Relaxed point defects in MnFeCo2 (P4/mmm)

Each is one defect in a periodic cell, named by the atoms that it adds and removes. Nearby atoms may have rearranged, and its site needn't be the most stable one. Unless it was free, the lattice is the bulk crystal's, which may come from another functional.

Zn in place of one Mn atom (Co32Fe16Mn15Zn, net moment 141.6 μB), relaxed in r2SCAN:
64
Lattice="0 8.0458 -5.6765 8.0458 0 -5.6765 0 -8.0458 -5.6765" pbc="T T T"
Fe 6.038 -2.01 -14.189
Mn 4.027 0.002 -14.19
Fe 6.038 2.014 -14.189
Co 6.037 -4.021 -12.77
Co 4.027 -2.01 -12.77
Co 2.03 0.002 -12.775
Co 6.04 0.002 -12.772
Co 4.027 2.014 -12.77
Co 6.037 4.025 -12.77
Fe 6.045 -6.038 -11.352
Mn 4.027 -4.021 -11.352
Fe 2.009 -2.003 -11.352
Fe 6.038 -2.009 -11.352
Zn 0.004 0.002 -11.352
Mn 4.032 0.002 -11.352
Fe 2.009 2.008 -11.352
Fe 6.038 2.014 -11.352
Mn 4.027 4.025 -11.352
Fe 6.045 6.043 -11.351
Co 4.027 -6.031 -9.933
Co 2.016 -4.021 -9.933
Co 6.037 -4.021 -9.933
Co 4.027 -2.01 -9.933
Co 2.03 0.002 -9.928
Co 6.04 0.002 -9.931
Co 4.027 2.014 -9.933
Co 2.016 4.025 -9.933
Co 6.037 4.025 -9.933
Co 4.027 6.036 -9.933
Fe 2.016 -6.032 -8.514
Mn 0.004 -4.021 -8.513
Mn 4.027 -4.021 -8.513
Fe 2.016 -2.01 -8.513
Fe 6.038 -2.01 -8.514
Mn 0.004 0.002 -8.521
Mn 4.027 0.002 -8.514
Fe 2.016 2.014 -8.513
Fe 6.038 2.014 -8.514
Mn 0.004 4.025 -8.513
Mn 4.027 4.025 -8.513
Fe 2.016 6.036 -8.514
Co 0.004 -6.017 -7.099
Co 2.016 -4.021 -7.094
Co 0.004 -2.007 -7.096
Co 4.027 -2.01 -7.094
Co 2.013 0.002 -7.096
Co 6.024 0.002 -7.098
Co 0.004 2.012 -7.096
Co 4.027 2.014 -7.094
Co 2.016 4.025 -7.094
Co 0.004 6.022 -7.099
Mn 0.004 -4.016 -5.675
Fe 2.015 -2.009 -5.675
Mn 0.004 0.002 -5.675
Mn 4.021 0.002 -5.675
Fe 2.015 2.014 -5.675
Mn 0.004 4.02 -5.675
Co 0.004 -6.018 -4.251
Co 0.004 -2.007 -4.254
Co 2.013 0.002 -4.254
Co 6.024 0.002 -4.251
Co 0.004 2.012 -4.254
Co 0.004 6.022 -4.251
Mn 0.004 0.002 -2.829

Zn in place of one Fe atom (Co32Fe15Mn16Zn, net moment 140.8 μB), relaxed in r2SCAN:
64
Lattice="0 8.0458 -5.6765 8.0458 0 -5.6765 0 -8.0458 -5.6765" pbc="T T T"
Co 6.04 0 -15.611
Co 8.022 2.014 -15.581
Fe 6.038 -2.009 -14.19
Fe 6.038 2.014 -14.19
Co 6.041 -4.019 -12.768
Co 4.029 -2.007 -12.768
Co 6.036 0 -12.768
Co 6.036 4.027 -12.768
Fe 6.037 -6.032 -11.352
Mn 4.027 -4.02 -11.352
Fe 2.015 -2.01 -11.352
Fe 6.038 -2.009 -11.352
Mn 0.018 0.016 -11.351
Mn 4.013 0.016 -11.352
Zn 2.015 2.014 -11.352
Fe 6.039 2.014 -11.352
Mn 4.013 4.012 -11.352
Fe 6.038 6.037 -11.352
Co 4.026 -6.032 -9.936
Co 2.015 -4.022 -9.936
Co 6.04 -4.019 -9.935
Co 0.002 -2.007 -9.935
Co 4.029 -2.007 -9.935
Co 2.015 -0.026 -9.904
Co 6.036 0 -9.935
Co 4.055 2.014 -9.905
Co 6.036 4.027 -9.935
Co 2.016 4.053 -9.905
Co 4.029 6.034 -9.935
Fe 2.015 -6.032 -8.493
Mn 4.03 -4.018 -8.519
Fe 2.015 -2.009 -8.513
Fe 6.038 -2.009 -8.513
Mn 0.001 -0.001 -8.508
Mn 4.03 -0.001 -8.508
Fe 2.015 2.014 -8.533
Fe 6.038 2.014 -8.513
Mn 0.001 4.028 -8.508
Mn 4.03 4.028 -8.508
Fe 2.015 6.036 -8.513
Co 4.055 -6.032 -7.122
Co 2.015 -3.993 -7.122
Co 0.002 -2.011 -7.092
Co 4.029 -2.011 -7.092
Co 2.015 0.003 -7.091
Co 6.04 0 -7.092
Co 0.005 2.014 -7.091
Co 4.026 2.014 -7.091
Co 8.022 2.014 -7.122
Co 2.015 4.024 -7.091
Co 0.002 6.039 -7.092
Mn 0.018 -4.034 -5.675
Fe 2.015 -2.008 -5.675
Mn 0.003 0.002 -5.675
Mn 4.027 0.002 -5.675
Fe 2.015 2.014 -5.675
Mn 0.003 4.026 -5.675
Co 0.002 -2.011 -4.258
Co 2.015 0.003 -4.259
Co 0.005 2.014 -4.259
Mn 0.001 -0.001 -2.843
Mn 4.03 -0.001 -2.842
Mn 0.001 4.028 -2.842
Co 2.015 -0.025 -1.446

Zn in place of one Co atom (Co31Fe16Mn16Zn, net moment 143.5 μB), relaxed in r2SCAN:
64
Lattice="0 8.0458 -5.6765 8.0458 0 -5.6765 0 -8.0458 -5.6765" pbc="T T T"
Co 6.032 -0.002 -12.769
Mn 4.022 -4.021 -11.352
Fe 2.014 -2.012 -11.352
Fe 6.032 -2.01 -11.352
Mn 4.024 -0.002 -11.352
Fe 2.041 2.011 -11.372
Fe 6.035 2.011 -11.35
Co 6.037 -8.037 -9.934
Co 6.037 -4.032 -9.934
Co 4.023 -2.011 -9.934
Co 2.009 0.009 -9.934
Co 6.034 -0.001 -9.934
Co 4.03 2.011 -9.934
Co 2.009 4.014 -9.934
Co 6.034 4.023 -9.934
Fe 6.004 -6.034 -8.496
Mn 4.022 -4.021 -8.516
Fe 2.014 -2.012 -8.516
Fe 6.032 -2.01 -8.516
Mn 0 -0.027 -8.493
Mn 4.024 -0.002 -8.516
Fe 2.041 2.011 -8.496
Fe 6.035 2.011 -8.518
Mn 0 4.05 -8.493
Mn 4.024 4.025 -8.516
Fe 6.032 6.033 -8.516
Co 0 -6.034 -7.089
Co 4.023 -6.034 -7.096
Co 2.013 -4.021 -7.098
Co 6.032 -4.021 -7.093
Co 0 -2.011 -7.096
Co 4.023 -2.011 -7.096
Co 2.013 -0.002 -7.093
Co 6.032 -0.002 -7.098
Co 0 2.011 -7.102
Co 4.023 2.011 -7.096
Co 2.013 4.025 -7.093
Co 6.032 4.025 -7.098
Co 4.023 6.034 -7.096
Mn 0 -3.996 -5.698
Mn 4.024 -4.021 -5.675
Fe 2.014 -2.01 -5.676
Fe 6.032 -2.012 -5.676
Mn 0 0.002 -5.674
Mn 4.022 -0.002 -5.675
Fe 2.011 2.011 -5.673
Fe 6.004 2.011 -5.696
Mn 0 4.021 -5.674
Zn 0 -6.034 -4.257
Co 0 -2.011 -4.257
Co 4.023 -2.011 -4.257
Co 2.011 -0.001 -4.257
Co 0 2.011 -4.257
Co 4.015 2.011 -4.257
Co 2.011 4.023 -4.257
Co 0 6.034 -4.257
Fe 2.014 -2.01 -2.839
Mn 0 0.002 -2.841
Mn 4.022 -0.002 -2.84
Fe 2.011 2.011 -2.841
Mn 0 4.021 -2.841
Co 0 -2.011 -1.419
Co 2.013 -0.002 -1.422
Mn 0 -0.027 -0.022
